Relaxed surfaces of Ti2ON2 (P1)

Miller indices refer to the conventional cell with roughly a = 8.2 Å, b = 8.2 Å, c = 8.2 Å, alpha = 109.5°, beta = 109.4°, gamma = 109.3°. A slab's termination, or an adsorbate's site, needn't be the most stable one. Unless it was free, the lattice is the bulk crystal's, which may come from another functional.

A (11-3) slab (64 N, 32 O and 64 Ti atoms), relaxed in r2SCAN+rVV10 with the first 74 atoms held:
160
Lattice="13.2659 0 0 -6.5977 11.5433 0 0 0 24.8436" pbc="T T F"
N 8.279 2.869 10.313
N 4.639 8.173 10.341
N -2.22 8.741 10.321
N 10.966 2.72 10.512
N 3.178 5.903 10.504
O -3.499 11.122 10.499
N 9.486 0.065 10.608
N 1.59 8.539 10.588
N -0.403 11.129 10.586
Ti 7.704 0.967 10.816
Ti 6.636 3.838 10.81
Ti 6.324 9.164 10.768
Ti 3.243 9.607 10.789
Ti -2.302 6.698 10.855
Ti -0.301 9.184 10.88
Ti 8.015 6.628 10.98
Ti 4.699 0.845 11.094
Ti 11.191 0.861 11.081
Ti 1.43 6.537 11.088
Ti 9.683 4.02 11.239
Ti 1.627 0.71 11.337
Ti -0.608 3.599 11.343
Ti 2.953 4.012 11.285
Ti 4.931 6.434 11.257
Ti -3.837 9.226 11.276
O -0.139 1.526 11.47
N 3.045 2.001 11.484
N 1.078 4.617 11.476
N 6.126 2.088 11.626
O -0.482 7.246 11.631
O 5.042 10.435 11.612
O 4.947 4.428 11.8
N -1.891 5.006 11.773
O -5.604 10.306 11.768
N -3.716 7.387 12.036
O 7.9 4.781 12.054
O 6.499 7.508 12.051
N 8.015 0.643 12.805
N 2.855 9.473 12.79
N -0.213 9.565 12.802
N 11.026 1.04 13.041
N 1.662 6.711 13.033
N 4.62 0.472 13.061
O 9.747 3.421 13.219
N 4.349 6.563 13.232
N -3.439 9.746 13.223
N 1.571 0.838 13.307
N -0.422 3.428 13.306
N 2.869 3.907 13.328
Ti 6.305 1.463 13.488
Ti 3.224 1.906 13.509
Ti 1.087 4.809 13.536
Ti 0.019 7.68 13.529
Ti -0.321 1.483 13.6
Ti 4.347 10.54 13.575
Ti 1.398 10.47 13.7
Ti -1.918 4.687 13.814
Ti 4.574 4.704 13.801
Ti -5.187 10.379 13.808
Ti 9.41 1.525 13.996
Ti -3.664 7.855 14.004
Ti 3.066 7.862 13.959
Ti -1.686 10.277 13.977
Ti 8.276 4.552 14.057
Ti 6.041 7.441 14.063
O 6.51 5.368 14.189
N 9.694 5.843 14.203
N 7.727 8.46 14.196
O 5.022 2.734 14.331
N -0.49 5.93 14.346
O 6.167 11.088 14.351
O 7.643 2.605 14.488
O -1.67 8.271 14.519
N 4.758 8.848 14.493
N -0.258 1.756 7.412
N 2.935 1.825 7.351
N 1.273 4.59 7.39
N -1.999 4.458 7.677
N 4.485 4.821 7.666
N -5.084 10.499 7.658
N 8.119 4.707 7.769
N 6.259 7.379 7.763
N -3.734 7.653 7.793
N -2.201 10.377 7.848
N 9.755 1.995 7.856
O 3.137 7.33 7.937
Ti 1.363 2.751 8.017
Ti 9.77 5.678 8.117
Ti 7.792 8.651 8.149
Ti 6.289 5.445 8.162
Ti 0.083 0.09 8.301
Ti 3.028 0.117 8.323
Ti 4.226 2.923 8.289
Ti -0.315 5.144 8.32
Ti 11.507 2.597 8.357
Ti 8.131 2.797 8.393
Ti 2.806 5.392 8.396
Ti 4.761 8.389 8.445
Ti -2.151 8.553 8.381
O -0.049 9.109 8.595
Ti 9.555 0.203 8.675
N 7.64 0.759 8.69
Ti 1.673 8.365 8.697
N 3.081 9.782 8.692
Ti -0.67 11.32 8.688
O 6.149 3.392 9.02
O -1.582 6.62 9.011
N 6.114 9.758 8.998
N 4.733 1.158 9.137
O 0.979 6.498 9.138
O 11.557 0.534 9.178
N 2.826 3.571 9.344
O 1.312 0.993 9.382
O -0.14 3.616 9.376
N 9.455 5.619 10.085
N 6.41 5.758 10.121
N 8.074 8.339 10.103
O 1.254 8.67 14.828
N 2.923 11.211 14.798
O -0.106 11.371 14.819
N -0.222 1.828 15.525
N 2.862 1.875 15.551
N 1.34 4.481 15.569
N -4.938 10.53 15.74
N -2.032 4.328 15.79
N 4.428 4.894 15.753
N 9.748 2.075 15.926
O 3.155 7.273 15.855
N -2.254 10.35 15.938
N 8.313 4.713 16.09
Ti 6.284 5.269 16.121
Ti 9.896 5.768 16.107
N 6.175 7.194 16.132
Ti 7.708 8.681 16.143
N -3.783 7.828 16.193
Ti -0.406 5.282 16.313
Ti 7.92 2.536 16.382
Ti -1.889 8.508 16.356
Ti 4.688 8.674 16.427
Ti 6.697 11.445 16.351
Ti 3.053 0.319 16.544
Ti 4.375 2.904 16.456
Ti 11.684 2.454 16.568
Ti 2.62 5.366 16.565
Ti 9.598 0.124 16.669
Ti 1.411 2.771 16.723
Ti 1.611 8.393 16.701
Ti -0.554 11.285 16.693
O -1.578 6.651 16.934
O 6.25 3.457 16.968
N 6.144 9.722 16.961
N 7.776 0.747 17.061
O -0.139 9.292 17.097
N 3.011 9.574 17.1
N 4.766 1.033 17.203
O 11.397 0.67 17.266
O 1.237 6.563 17.265
O 1.397 0.877 17.465
O -0.265 3.568 17.486
N 2.906 3.686 17.505

A (111) slab (64 N, 32 O and 64 Ti atoms), relaxed in r2SCAN+rVV10 with the first 74 atoms held:
160
Lattice="13.2659 0 0 6.604 11.5322 0 0 0 24.8822" pbc="T T F"
N 4.336 0.656 10.332
N 14.639 6.874 10.333
N 8.194 6.336 10.35
N 1.65 0.794 10.537
N 9.459 3.948 10.502
N 16.109 9.139 10.517
N 3.165 3.449 10.615
N 6.391 3.906 10.584
N 4.384 6.519 10.63
Ti 16.033 5.458 10.771
Ti 4.918 2.562 10.866
Ti 6.303 5.845 10.862
Ti 12.928 5.958 10.88
Ti 8.25 8.237 10.883
Ti 12.632 11.113 10.885
Ti 14.683 2.687 11.018
Ti 8.002 2.758 11.14
Ti 11.323 8.421 11.092
Ti 17.814 8.428 11.111
Ti 10.951 2.854 11.248
Ti 0.006 0.005 11.287
Ti 9.847 5.791 11.291
Ti 14.327 8.643 11.299
Ti 16.193 11.031 11.294
Ti 9.657 11.071 11.316
N 9.537 1.511 11.506
O 12.771 1.939 11.507
O 18.187 10.407 11.516
O 6.486 1.457 11.615
O 14.266 4.636 11.626
O 6.484 7.841 11.61
O 11.646 4.741 11.799
O 7.874 10.05 11.764
N 14.318 10.65 11.801
N 12.75 7.507 12.087
N 9.668 7.67 12.053
N 11.349 10.241 12.069
N 4.626 2.849 12.81
N 6.201 5.477 12.795
O 16.371 5.562 12.817
N 1.577 2.495 13.073
N 8.022 3.033 13.056
N 17.589 8.348 13.054
N 2.842 0.108 13.224
N 9.493 5.298 13.239
N 13.04 0.066 13.307
N 14.903 8.486 13.26
N 16.418 11.141 13.337
N 11.033 2.679 13.352
Ti 9.416 1.617 13.493
Ti 12.952 2.005 13.585
Ti 6.311 2.117 13.603
Ti 14.899 4.397 13.606
Ti 6.015 7.273 13.607
Ti 18.171 10.254 13.588
Ti 14.67 10.379 13.741
Ti 4.706 4.581 13.814
Ti 11.198 4.588 13.834
Ti 7.99 10.45 13.862
Ti 3.23 1.951 14.014
Ti 7.71 4.802 14.021
Ti 9.577 7.191 14.016
Ti 16.306 7.231 14.038
Ti 13.259 7.697 14.009
Ti 10.938 10.546 13.97
O 11.57 6.567 14.238
N 9.524 9.203 14.229
O 12.759 9.631 14.23
O 7.649 0.795 14.348
O 13.133 4 14.332
O 6.473 9.149 14.337
O 5.029 0.9 14.522
O 14.523 6.21 14.486
N 7.701 6.809 14.524
O 9.654 1.699 7.434
N 12.857 1.719 7.401
N 17.946 10.46 7.421
N 14.737 10.254 7.636
N 11.056 4.558 7.667
N 8.017 10.567 7.683
N 9.727 7.384 7.787
N 12.96 7.667 7.78
N 11.098 10.337 7.816
N 2.935 1.509 7.876
N 8.196 4.673 7.89
N 16.119 7.718 7.89
Ti 11.336 0.75 8.132
Ti 9.431 9.378 8.14
Ti 12.947 9.588 8.149
Ti 11.444 6.435 8.17
Ti 8.35 0.505 8.32
Ti 12.561 3.396 8.303
Ti 6.282 9.9 8.338
Ti 4.517 0.662 8.407
Ti 1.093 0.92 8.419
Ti 9.702 3.445 8.421
Ti 8.155 6.501 8.39
Ti 14.591 6.72 8.429
Ti 16.462 9.617 8.405
O 5.07 2.754 8.621
O 6.038 5.849 8.643
Ti 2.898 3.29 8.678
Ti 6.678 3.817 8.682
N 16.165 5.283 8.735
Ti 4.275 6.724 8.661
O 6.488 0.163 8.999
O 13.111 5.312 9.016
O 7.615 8.417 9.023
O 7.831 2.357 9.119
N 14.356 2.997 9.145
O 5.045 8.542 9.182
N 11.323 2.523 9.388
N 19.365 11.421 9.402
N 16.329 11.474 9.379
N 11.205 6.709 10.118
N 12.816 9.291 10.101
O 9.742 9.422 10.108
N 6.114 3.661 14.849
N 3.06 3.847 14.809
N 4.749 6.382 14.818
O 9.748 1.642 15.557
N 12.793 1.694 15.562
N 17.932 10.573 15.564
N 10.961 4.523 15.757
N 14.819 10.184 15.779
N 8.026 10.722 15.766
N 2.929 1.429 15.94
N 16.043 7.763 15.93
N 8.284 4.688 15.974
Ti 11.563 6.376 16.139
N 13.03 7.856 16.143
Ti 9.356 9.302 16.136
Ti 12.947 9.745 16.137
N 9.83 7.209 16.189
N 10.941 10.388 16.194
Ti 4.713 0.883 16.389
Ti 14.711 6.374 16.433
Ti 7.894 6.602 16.378
Ti 8.262 0.493 16.49
Ti 12.649 3.477 16.516
Ti 6.343 9.83 16.479
Ti 0.97 1.049 16.578
Ti 9.685 3.205 16.569
Ti 16.631 9.694 16.575
Ti 2.958 3.356 16.693
Ti 6.651 3.861 16.665
Ti 4.337 6.723 16.653
Ti 11.352 0.745 16.839
O 6.449 0.101 17.015
O 13.105 5.411 16.977
O 7.656 8.437 16.982
O 4.875 2.691 17.141
N 16.204 5.439 17.11
O 6.192 5.7 17.118
O 7.911 2.5 17.202
N 14.468 2.907 17.232
O 18.124 8.525 17.234
N 11.22 2.657 17.53
N 16.304 11.348 17.529
N 19.528 11.429 17.54

A (1-31) slab (64 N, 32 O and 64 Ti atoms), relaxed in r2SCAN+rVV10 with the first 74 atoms held:
160
Lattice="13.2893 0 0 6.6018 11.541 0 0 0 24.8446" pbc="T T F"
N 9.306 7.745 10.314
N 6.575 1.885 10.364
O 13 2.4 10.377
N 14.466 4.674 10.502
N 6.609 7.868 10.517
N 14.446 11.027 10.524
N 2.734 2.068 10.607
N 8.117 10.541 10.615
N 11.382 10.993 10.576
Ti 1.127 0.954 10.807
Ti 4.676 1.418 10.847
Ti 11.257 1.425 10.774
Ti 6.638 3.868 10.815
Ti 10.989 6.724 10.875
Ti 9.909 9.604 10.899
Ti 9.666 4.085 11.005
Ti 6.361 9.716 11.038
Ti 12.925 9.784 10.991
Ti 2.915 3.953 11.103
Ti 15.912 9.912 11.249
Ti 8.214 1.279 11.254
Ti 12.742 4.251 11.282
Ti 7.989 6.576 11.282
Ti 14.577 6.607 11.348
Ti 4.964 7.011 11.307
O 16.56 5.976 11.482
N 14.517 8.569 11.498
O 17.767 9.046 11.512
O 12.644 0.187 11.64
O 4.818 3.353 11.592
N 11.451 8.525 11.675
O 10.036 0.297 11.793
N 6.22 5.566 11.779
N 12.71 6.178 11.791
O 11.15 3.071 12.06
O 8.068 3.198 12.059
N 9.726 5.77 12.064
N 4.575 1.005 12.781
N 1.519 1.079 12.803
N 9.56 9.927 12.82
N 2.685 3.907 13.029
N 6.556 9.588 13.08
O 12.981 10.103 13.092
N 7.845 0.835 13.218
N 13.277 4.03 13.232
N 7.825 7.189 13.24
N 14.786 6.702 13.33
N 4.762 7.155 13.292
N 16.004 9.77 13.322
Ti 0.017 0.03 13.53
Ti 14.397 8.657 13.522
Ti 11.238 9.127 13.489
Ti 4.368 2.886 13.59
Ti 16.578 5.765 13.615
Ti 17.946 9.12 13.562
Ti 3.045 0.247 13.721
Ti 6.304 5.945 13.706
Ti 9.584 0.114 13.818
Ti 13.029 5.877 13.753
Ti 6.121 0.413 13.997
Ti 14.658 2.738 13.997
Ti 11.633 3.173 14.022
Ti 9.291 6.073 13.964
Ti 8.195 8.981 13.969
Ti 7.956 2.769 14.064
O 9.939 2.137 14.197
N 7.896 4.731 14.214
O 11.146 5.208 14.227
O 18.088 11.055 14.307
N 4.83 4.686 14.391
O 12.625 7.89 14.356
N 12.888 1.728 14.495
N 6.089 2.34 14.506
O 10.017 8 14.509
N 16.357 5.975 7.399
N 14.645 8.719 7.381
N 17.852 8.813 7.369
N 9.429 0.12 7.661
N 13.139 5.779 7.684
O 6.324 6.082 7.719
N 8.083 2.969 7.817
N 11.393 3.229 7.762
N 9.449 5.878 7.773
N 6.555 0.219 7.889
N 14.51 3.254 7.893
N 7.853 8.548 7.853
Ti 16.291 7.929 8.036
Ti 9.858 1.913 8.205
Ti 7.826 4.861 8.154
Ti 11.328 5.175 8.151
Ti 4.571 5.45 8.324
Ti 13.387 7.63 8.301
Ti 17.521 10.515 8.29
Ti 6.506 2.016 8.41
Ti 12.894 2.28 8.412
Ti 14.836 5.088 8.371
Ti 9.485 7.728 8.396
Ti 6.096 8.136 8.425
Ti 14.628 10.461 8.408
O 4.426 1.484 8.64
O 9.978 9.834 8.595
N 1.279 0.799 8.723
Ti 2.627 2.201 8.659
Ti 7.91 10.386 8.701
Ti 11.662 10.824 8.663
O 11.425 7.199 8.95
N 11.522 0.861 9.013
O 5.946 3.982 9.019
N 12.809 9.393 9.123
N 6.059 10.038 9.127
O 3.406 4.144 9.187
O 4.453 6.97 9.383
O 14.787 7.004 9.369
N 16.293 9.57 9.356
N 9.55 2.241 10.132
N 11.2 4.821 10.083
N 8.152 4.936 10.096
N 3.126 1.9 14.815
O 11.104 10.74 14.815
O 8.047 10.914 14.798
N 16.246 6.088 15.517
N 14.771 8.718 15.547
N 17.788 8.767 15.518
N 9.336 0.084 15.722
N 13.2 5.737 15.783
O 6.4 6.254 15.789
N 6.647 0.231 15.9
N 14.48 3.333 15.948
N 7.863 8.499 15.88
N 8.186 2.801 16.141
N 11.462 3.41 16.078
Ti 7.738 4.809 16.12
Ti 11.355 5.315 16.108
Ti 9.99 1.874 16.171
N 9.275 5.923 16.165
Ti 4.66 5.274 16.317
Ti 12.997 1.937 16.399
Ti 6.239 2.125 16.373
Ti 13.238 7.722 16.393
Ti 9.671 7.972 16.359
Ti 5.952 8.192 16.526
Ti 17.612 10.658 16.48
Ti 2.669 2.254 16.633
Ti 15.02 5.217 16.554
Ti 14.597 10.292 16.556
Ti 16.297 7.98 16.715
Ti 7.935 10.503 16.701
Ti 11.645 10.905 16.653
O 6.005 3.989 16.934
O 11.372 7.2 16.926
N 1.353 0.925 17.047
N 11.446 0.962 17.038
O 4.621 1.261 17.142
O 9.805 9.8 17.073
O 3.267 4.146 17.225
N 12.852 9.559 17.189
N 6.199 9.959 17.222
O 4.623 6.981 17.402
O 14.711 6.928 17.488
N 16.222 9.702 17.502

A (010) slab (32 N, 16 O and 32 Ti atoms), relaxed in r2SCAN+rVV10 with the first 32 atoms held:
80
Lattice="8.1206 0 0 2.7144 7.6946 0 0 0 26.9421" pbc="T T F"
Ti 3.217 4.64 10.933
N 9.388 5.112 11.048
N 5.303 4.758 11.11
O 7.415 6.879 11.117
Ti 8.685 3.193 11.18
O 5.01 1.98 12.25
O 2.556 0.111 12.322
Ti 0.441 0.341 12.276
O 7.43 4.185 12.542
Ti 2.935 2.141 12.597
Ti 8.534 5.916 12.594
N 9.41 7.685 12.668
N 1.015 2.203 12.927
Ti 5.443 3.84 12.878
N 3.479 4.012 12.866
Ti 5.528 0.997 14.015
N 9.407 5 14.088
O 7.402 6.73 14.142
O 3.517 7.08 14.084
Ti 8.211 3.33 14.267
O 5.276 5.219 14.33
Ti 5.532 7.253 14.323
N 3.584 1.377 14.408
N 6.28 2.769 14.391
Ti 3.19 5.095 14.567
N 6.433 0.362 15.646
N 0.844 2.089 15.623
Ti 8.722 6.124 15.699
N 3.733 3.66 15.853
Ti 0.297 0.195 15.984
Ti 5.696 3.928 15.984
O 7.707 4.35 15.984
N 4.063 0.971 7.431
O 6.259 3.361 7.439
O 2.058 3.01 7.496
Ti 2.627 4.934 7.57
N 3.62 6.632 7.607
Ti 8.139 3.397 7.841
N 8.954 5.237 7.791
Ti 5.488 7.272 7.83
O 7.917 1.494 7.882
Ti 5.807 1.361 8.013
Ti 3.202 2.31 8.898
N 6.233 5.974 8.923
N 3.675 4.264 9.023
Ti 0.183 0.086 9.095
Ti 5.665 4.068 9.236
N 9.106 7.533 9.196
O 2.226 0.561 9.306
Ti 8.202 5.789 9.523
N 5.144 2.141 9.574
N 7.667 3.785 9.578
N 2.448 2.711 10.738
Ti 5.421 6.641 10.727
N 7.82 1.409 10.772
N 3.481 6.669 10.809
Ti 6.004 0.838 10.902
Ti 2.793 1.829 16.113
N 5.033 7.577 16.16
N 2.44 5.901 16.299
Ti 8.136 2.888 17.34
N 6.204 2.776 17.426
N 5.157 5.242 17.478
N 7.854 6.602 17.461
Ti 3.294 4.652 17.583
Ti 5.954 0.781 17.676
N 8.027 0.882 17.75
N 3.949 1.217 17.738
O 2.045 3.038 17.805
Ti 5.938 7.009 18.058
O 8.012 4.019 18.884
Ti 5.9 4.214 18.919
O 2.437 5.816 18.975
Ti 3.047 2.102 19.061
Ti 8.324 5.976 19.15
Ti 2.749 7.583 19.317
N 4.204 3.554 19.377
O 1.959 0.517 19.486
N 6.316 0.152 19.551
N 6.5 6.02 19.6
